Relaxed crystal structures

Ga2GeAs2 (Imm2), relaxed in r2SCAN+rVV10:
{"group": "Imm2", "cell": {"a": 3.996, "b": 20, "c": 5.652}, "sites": [["Ge", "2a", 0, 0, 0], ["Ge", "2b", 0, 0.5, 0.7472], ["Ga", "4d", 0, 0.4009, -0.0042], ["Ga", "4d", 0, 0.1991, 0.0094], ["As", "4d", 0, 0.1003, 0.75], ["As", "4d", 0, 0.2986, 0.7584]]}

Ga2GeSbAs (Imm2), relaxed in r2SCAN+rVV10:
{"group": "Imm2", "cell": {"a": 4.119, "b": 20.653, "c": 5.839}, "sites": [["Ge", "2a", 0, 0, 0], ["Ge", "2b", 0, 0.5, 0.7341], ["Ga", "4d", 0, 0.4011, -0.0371], ["Ga", "4d", 0, 0.2058, 0.0116], ["Sb", "4d", 0, 0.1036, 0.7378], ["As", "4d", 0, 0.2984, 0.748]]}

InGaGeAs2 (Imm2), relaxed in r2SCAN+rVV10:
{"group": "Imm2", "cell": {"a": 4.093, "b": 20.542, "c": 5.874}, "sites": [["Ge", "2a", 0, 0, 0], ["Ge", "2b", 0, 0.5, 0.7308], ["As", "4d", 0, 0.3995, -0.0409], ["As", "4d", 0, 0.2079, -0.0089], ["In", "4d", 0, 0.1019, 0.7381], ["Ga", "4d", 0, 0.2998, 0.7251]]}

ZnGeAs2 (P-4m2), relaxed in r2SCAN+rVV10:
{"group": "P-4m2", "cell": {"a": 3.964, "c": 5.663}, "sites": [["Zn", "1a", 0, 0, 0], ["Ge", "1c", 0.5, 0.5, 0.5], ["As", "2g", 0, 0.5, 0.2432]]}

Ga3GeSbAs2 (Imm2), relaxed in r2SCAN+rVV10:
{"group": "Imm2", "cell": {"a": 4.089, "b": 28.722, "c": 5.764}, "sites": [["Ge", "2a", 0, 0, 0], ["Ge", "2b", 0, 0.5, 0.7429], ["Ga", "4d", 0, 0.4318, -0.0029], ["Ga", "4d", 0, 0.1363, 0.0107], ["Ga", "4d", 0, 0.2904, -0.0252], ["As", "4d", 0, 0.0689, 0.7451], ["As", "4d", 0, 0.3621, 0.7497], ["Sb", "4d", 0, 0.2111, 0.7479]]}

CdGa2GeAs4 (Pmn21), relaxed in r2SCAN+rVV10:
{"group": "Pmn2_1", "cell": {"a": 8.135, "b": 6.974, "c": 6.677}, "sites": [["Ga", "4b", 0.2521, 0.3343, 0], ["Cd", "2a", 0, 0.8409, 0.0017], ["Ge", "2a", 0, 0.1782, 0.4988], ["As", "4b", 0.2397, 0.339, 0.3684], ["As", "2a", 0, 0.8433, 0.394], ["As", "2a", 0, 0.1922, 0.8641]]}

Ga3GeSbAs2 (Imm2), relaxed in r2SCAN:
{"group": "Imm2", "cell": {"a": 4.105, "b": 28.768, "c": 5.796}, "sites": [["Ge", "2a", 0, 0, 0], ["Ge", "2b", 0, 0.5, 0.7391], ["Ga", "4d", 0, 0.4329, -0.0046], ["Ga", "4d", 0, 0.1409, -0.0248], ["Ga", "4d", 0, 0.2809, 0.0098], ["As", "4d", 0, 0.0687, 0.7402], ["Sb", "4d", 0, 0.356, 0.7501], ["As", "4d", 0, 0.2137, 0.7484]]}

Ga3GeSbAs2 (Pmn21), relaxed in r2SCAN+rVV10:
{"group": "Pmn2_1", "cell": {"a": 4.084, "b": 28.683, "c": 5.768}, "sites": [["Ge", "2a", 0, 0.0322, 0], ["Ge", "2a", 0, 0.9653, 0.7373], ["Sb", "2a", 0, 0.1093, 0.7506], ["Ga", "2a", 0, 0.8955, 0.9757], ["Ga", "2a", 0, 0.188, 0.9888], ["Sb", "2a", 0, 0.8147, 0.7618], ["As", "2a", 0, 0.2597, 0.7605], ["Ga", "2a", 0, 0.7395, 0.0209], ["Ga", "2a", 0, 0.3277, 0.0198], ["As", "2a", 0, 0.6717, 0.7632], ["As", "2a", 0, 0.3964, 0.7639], ["Ga", "2a", 0, 0.603, 0.0182], ["Ga", "2a", 0, 0.4654, 0.0177], ["As", "2a", 0, 0.5342, 0.7637]]}
